Relaxed structures: Sr4HfCoO8

One point defect at a time was put into Sr4HfCoO8: O vacancy (next to 1 Hf); O interstitial. The perfect cell has 28 atoms. Its lattice was held, and the atoms relaxed.

A neutral O vacancy (next to 1 Hf) in Sr4HfCoO8 (Cmmm), 28-atom cell, spin-polarized, relaxed in r2SCAN:
27
Lattice="-2.7609 -6.3155 0 -5.5218 0 -5.4984 5.5218 0 -5.4984" pbc="T T T"
Hf 0.018 -6.047 -8.248
Sr -2.807 -4.48 -8.248
O 0.189 -4.114 -8.248
O -2.686 -2.062 -8.248
Sr -0.086 -1.717 -8.248
O 1.384 -0.058 -6.882
O -4.105 -6.192 -6.829
Sr -5.565 -4.427 -5.55
O 2.744 -4.208 -5.644
O 0.06 -2.074 -5.565
Sr -2.793 -1.822 -5.602
Co -5.552 -0.092 -5.496
Co -0.03 -0.092 -5.5
Sr -0.043 -4.427 -5.447
O -2.778 -4.208 -5.353
O -5.462 -2.074 -5.432
Sr 2.729 -1.822 -5.394
O 1.417 -6.192 -4.168
O -1.405 -0.316 -4.095
O -4.138 -0.058 -4.115
O 1.33 -0.023 -4.146
Hf -0.006 -6.262 -2.749
Sr -2.704 -4.618 -2.749
O -0.113 -4.178 -2.749
Sr 0.109 -1.795 -2.749
O -1.405 -0.316 -1.404
O 1.33 -0.023 -1.352

A neutral O interstitial in Sr4HfCoO8 (Cmmm), 28-atom cell, spin-polarized, relaxed in r2SCAN:
29
Lattice="-2.7609 -6.3155 0 -5.5218 0 -5.4984 5.5218 0 -5.4984" pbc="T T T"
O -1.309 -0.066 -9.687
O 0.102 -4.286 -8.455
Sr -2.78 -4.515 -8.253
O -2.842 -2.103 -8.342
Sr -0.011 -1.869 -8.26
Hf -2.758 -0.038 -8.242
O -1.423 -6.169 -6.828
O -1.319 -0.028 -6.836
O -0.764 -2.552 -5.977
O -5.565 -1.978 -5.55
Co -2.762 -6.229 -5.51
Sr 0.097 -4.643 -5.457
Sr -5.543 -4.518 -5.53
O -2.944 -4.4 -5.476
O 2.762 -4.422 -5.502
Sr -2.986 -1.899 -5.499
Sr 2.886 -1.908 -5.516
O 0.326 -1.787 -5.471
O -1.427 -6.229 -4.19
O -1.321 -0.162 -4.233
O -4.223 -0.047 -4.203
Sr -2.766 -4.521 -2.786
O 0.034 -4.254 -2.764
Sr 0.006 -1.84 -2.775
Hf -2.766 -0.018 -2.781
O -2.823 -2.099 -2.695
O -1.318 -0.022 -1.341
O 1.31 -0.028 -1.327
Co -0.007 -0.028 -0.017

A neutral O interstitial in Sr4HfCoO8 (Cmmm), 28-atom cell, spin-polarized, relaxed in PBEsol:
29
Lattice="-2.74 -6.2857 0 -5.4801 0 -5.4659 5.4801 0 -5.4659" pbc="T T T"
O -1.3 -0.073 -9.631
O 0.103 -4.254 -8.406
O -2.826 -2.102 -8.287
Sr -2.761 -4.492 -8.218
Sr -0.006 -1.863 -8.245
Hf -2.737 -0.041 -8.192
O -1.414 -6.125 -6.785
O -1.299 -0.031 -6.789
O -0.741 -2.535 -5.96
Co -2.741 -6.199 -5.474
Sr -5.509 -4.494 -5.491
O 2.738 -4.378 -5.467
O -5.524 -1.995 -5.516
Sr -2.97 -1.897 -5.464
Sr 2.878 -1.913 -5.486
Sr 0.107 -4.627 -5.426
O -2.923 -4.361 -5.438
O 0.318 -1.77 -5.436
O -1.424 -6.201 -4.167
O -1.313 -0.16 -4.205
O -4.191 -0.049 -4.18
Sr -2.752 -4.498 -2.761
O 0.038 -4.229 -2.757
Hf -2.748 -0.018 -2.763
O -2.805 -2.099 -2.677
Sr 0.005 -1.833 -2.732
O -1.308 -0.023 -1.332
O 1.299 -0.025 -1.316
Co -0.008 -0.03 -0.018
